Relaxed surfaces of MnVTe3 (R-3)

Miller indices refer to the conventional cell with roughly a = 6.8 Å, c = 19.2 Å. A slab's termination, or an adsorbate's site, needn't be the most stable one. Unless it was free, the lattice is the bulk crystal's, which may come from another functional.

A (0001) slab (8 Mn, 24 Te and 8 V atoms, net moment 48 μB), relaxed in r2SCAN+rVV10:
40
Lattice="6.8778 0 0 0 11.9126 0 0 0 27.0283" pbc="T T F"
Mn 0.005 0.001 7.635
Te 4.446 4.014 8.707
Te 4.64 7.895 8.663
Te 1.069 2.06 8.872
Te 1.12 6.029 8.883
Te 1.169 9.894 8.862
Te 4.557 11.855 8.868
Mn 3.461 2.026 10.333
V 6.58 4.134 10.276
V 3.509 6.039 10.324
Mn 6.786 7.937 10.349
V 3.554 9.651 10.347
V 0.026 11.904 10.594
Te 2.206 4.002 11.77
Te 5.707 2.023 11.934
Te 2.224 7.89 11.929
Te 2.392 11.849 11.871
Te 5.681 6.039 11.987
Te 5.759 9.883 12.001
Mn 0.055 3.991 13.485
Mn 3.384 9.907 13.543
Te 4.558 4.015 15.027
Te 4.636 7.859 15.041
Te 1.215 6.008 15.099
Te 4.609 11.875 15.095
Te 1.047 2.049 15.157
Te 1.233 9.896 15.259
V 3.413 1.994 16.434
V 6.763 4.247 16.682
Mn 3.531 5.961 16.68
V 6.808 7.859 16.705
Mn 6.856 11.872 16.695
V 3.736 9.764 16.752
Te 2.319 7.87 18.145
Te 5.759 2.043 18.16
Te 2.27 4.004 18.167
Te 2.37 11.838 18.156
Te 5.87 9.885 18.322
Te 5.676 6.003 18.365
Mn 3.434 1.984 19.393

A (0001) slab (4 Mn, 12 Te and 4 V atoms, net moment 24.1 μB), relaxed in r2SCAN+rVV10 with the first 10 atoms held:
20
Lattice="6.8778 0 0 -3.4389 5.9563 0 0 0 25.4527" pbc="T T F"
V 0 3.971 10.334
Mn 3.439 1.985 10.397
V 0 0 10.461
Te 2.31 0.021 11.939
Te 5.704 1.99 11.939
Te 2.302 3.945 11.939
Mn 0 3.971 13.514
Te 1.129 1.964 15.09
Te -2.302 3.997 15.09
Te 1.174 5.952 15.09
Mn 0 0 7.528
Te 4.548 0.018 8.746
Te 1.18 2.008 8.746
Te 4.588 3.93 8.746
Mn 0 0 16.64
V 3.439 1.985 16.612
V 0 3.971 16.748
Te 2.259 0.028 18.145
Te 5.724 1.943 18.145
Te 2.334 3.986 18.145

A (11-26) slab (10 Mn, 30 Te and 10 V atoms, net moment 60 μB), relaxed in r2SCAN+rVV10:
50
Lattice="10.0963 0 0 -4.6852 10.9526 0 0 0 24.5662" pbc="T T F"
Te 4.515 1.825 7.083
Te 2.738 5.406 7.232
Te 1.305 9.178 7.172
Te 7.862 3.23 7.364
Mn 5.341 4.329 7.735
Te 4.653 10.427 7.742
Te 6.058 6.959 7.814
V 6.901 0.726 7.908
Mn 0.165 4.347 7.956
V 3.564 7.943 7.986
Te -1.726 9.982 9.529
Te 1.4 2.647 9.626
Te -0.336 6.385 9.622
V 3.995 1.619 9.698
Mn 0.757 8.907 9.843
Mn 5.797 8.958 9.798
V 2.283 5.319 9.999
Te 6.463 0.507 10.436
Te 4.785 4.187 10.374
Te 3.188 7.837 10.539
Te 6.622 7.174 11.911
Te 5.305 10.83 11.91
Te 8.312 3.611 12.072
V -2.263 9.61 12.242
Mn 0.726 2.47 12.283
Mn 5.774 2.47 12.283
V -0.971 6.283 12.324
Te 3.236 1.329 12.494
Te 1.558 5.062 12.656
Te 0.241 8.719 12.655
Te 3.675 8.056 14.028
Te 5.085 4.433 14.13
Te 6.763 0.753 14.192
V 4.58 10.574 14.567
Mn 6.106 6.986 14.723
Mn 1.066 6.935 14.768
Te 0.052 2.293 14.94
V 7.554 3.321 14.868
Te -2.897 9.508 14.944
Te -1.507 5.91 15.038
Mn 1.287 0.593 16.61
V 3.299 7.949 16.58
V 4.647 4.214 16.658
Mn 6.207 0.611 16.831
Te 2.21 5.466 16.825
Te 0.805 8.934 16.752
Te 3.687 1.71 17.202
Te 4.125 10.487 17.334
Te 5.558 6.714 17.394
Te 7.034 3.115 17.483

A (11-23) slab (16 Mn, 48 Te and 16 V atoms, net moment 96.1 μB), relaxed in r2SCAN+rVV10:
80
Lattice="11.9126 0 0 -3.9709 14.2395 0 0 0 26.6046" pbc="T T F"
Te 7.756 9.234 7.741
Te 9.795 1.777 8.274
Te 5.822 1.714 8.383
Te 2.055 1.751 8.392
Te 3.866 8.852 8.398
Te 0.088 8.958 8.397
Te 9.839 5.347 8.843
Mn -0.089 3.389 8.898
Te 1.933 5.285 8.933
Te 5.956 5.323 8.927
Mn -2.112 10.625 8.856
Te 7.838 12.532 8.943
Te -0.023 12.412 8.951
Te 3.929 12.56 9.012
V 7.893 3.338 9.096
V 5.826 10.64 9.12
V 3.947 3.463 9.178
V 2.048 10.631 9.206
Mn 7.889 7.195 9.413
Mn 3.931 0.63 10.199
Mn 1.944 7.773 10.172
Te -1.999 10.141 11.513
Te -0.022 3.019 11.552
V 9.902 4.955 11.564
Te 5.874 10.151 11.648
V 7.907 12.083 11.569
Te 3.957 3.023 11.733
Te 7.855 3.022 11.654
V 1.997 4.902 11.733
V 0.03 12.02 11.748
Mn 3.911 12.154 11.744
Mn 5.883 4.995 11.763
Te 1.999 10.154 11.752
Te 0.006 6.813 12.024
Te 7.915 6.846 12.12
Te 3.928 6.879 12.064
Te -1.983 13.913 12.052
Te 5.935 13.933 12.147
Te 1.947 14.013 12.069
Mn 9.909 2.179 13.284
Mn 7.96 9.448 13.32
Te 2.029 4.748 14.541
Te 9.954 4.781 14.485
Te 0.039 11.853 14.535
Te 7.963 11.933 14.458
Te 5.95 4.814 14.581
Te 3.969 11.953 14.552
Mn 0.074 6.632 14.841
Te 3.958 1.473 14.852
V 3.959 6.725 14.872
Te 1.999 8.604 14.871
Mn -1.926 13.712 14.86
V 1.955 13.847 14.857
Te 0.083 1.476 14.957
V 7.967 6.672 15.041
Te -1.899 8.605 14.951
V 5.991 13.783 15.036
Te 7.955 1.486 15.092
Te 5.978 8.608 15.052
Mn 4.013 3.854 16.433
Mn 2.025 10.997 16.406
Mn 9.98 4.432 17.191
V 3.908 0.996 17.399
V 2.01 8.164 17.427
V 0.13 0.987 17.484
V -1.936 8.289 17.509
Te -1.944 13.306 17.593
Mn 8.069 1.002 17.749
Te 0 6.304 17.678
Te 4.023 6.342 17.672
Mn 6.045 8.238 17.706
Te 6.06 13.335 17.661
Te 2.009 13.454 17.653
Te 8.03 6.28 17.762
Te 5.869 2.669 18.208
Te 2.091 2.775 18.207
Te 0.134 9.913 18.221
Te 3.902 9.876 18.212
Te 8.074 9.85 18.331
Te 10.113 2.393 18.864

A (2-1-13) slab (16 Mn, 48 Te and 16 V atoms, net moment 96.3 μB), relaxed in r2SCAN+rVV10:
80
Lattice="11.9126 0 0 -3.9709 14.2395 0 0 0 26.6658" pbc="T T F"
Te -1.942 10.098 8.064
Te -1.943 13.588 8.329
Te 3.67 2.424 8.446
Te 5.961 13.475 8.393
Te 1.956 13.617 8.365
Te 3.826 6.203 8.51
Te 7.949 6.713 8.695
Mn 0.118 11.778 8.744
Te -0.055 6.571 8.768
Te -0.033 2.588 8.894
Te 2.053 9.752 8.873
Te 5.706 9.643 8.978
Te 8.034 2.65 9.121
Mn 1.928 4.318 9.225
V -0.226 9.115 9.841
V 8.15 9.201 9.767
V 8.074 0.056 9.923
Mn 0.002 0.128 10.011
V 3.89 0.16 10.135
Mn 5.613 2.771 10.098
V 5.715 7.136 10.225
V 2.145 7.233 10.355
Mn 9.849 6.819 10.563
Te 7.955 11.761 11.231
Te 3.961 11.908 11.391
Te -0.167 11.754 11.477
Te 10.069 4.463 11.633
Mn 5.789 9.944 11.65
Te 6.019 4.853 11.764
Te 5.937 0.775 11.946
Te 9.983 0.753 11.889
Mn 8.011 2.663 11.923
Te 1.998 4.804 11.863
Te 1.91 0.8 11.966
Te 0.015 7.885 12.188
Te 3.945 7.999 12.186
Te 7.931 8.026 12.175
Mn 1.934 12.441 13.132
V -2.268 12.554 13.208
V 6.109 12.621 13.161
V -0.153 5.416 13.505
V 8.225 5.483 13.458
Mn 4.023 5.596 13.534
Te -1.975 10.011 14.491
Te 2.011 10.038 14.48
Te 5.942 10.152 14.478
Mn 1.916 1.135 14.743
Te 3.99 3.022 14.72
Te 8.018 2.998 14.7
Te -0.056 3.045 14.777
Te 3.958 13.233 14.803
Te -0.062 13.184 14.902
Mn 0.167 8.093 15.016
Te 7.8 13.575 15.032
Te 6.123 6.283 15.189
Te 1.996 6.129 15.274
Te 9.914 6.276 15.435
Mn 8.02 11.218 16.103
V 3.811 10.804 16.311
V 0.241 10.901 16.441
V 6.037 3.637 16.531
Mn 4.314 1.027 16.568
V 1.853 3.742 16.743
Mn 9.926 3.67 16.655
V 6.183 8.922 16.825
V -2.194 8.836 16.899
Mn 4.028 13.719 17.441
Te 1.893 1.148 17.545
Te 0.25 8.395 17.688
Te 9.96 1.21 17.772
Te 3.903 8.285 17.793
Mn 5.838 6.259 17.922
Te 6.012 11.466 17.898
Te -1.992 11.324 17.97
Te 6.257 1.374 18.22
Te 2.131 11.834 18.156
Te 4 4.42 18.301
Te 7.899 4.45 18.337
Te -0.005 4.563 18.273
Te 7.899 7.939 18.602
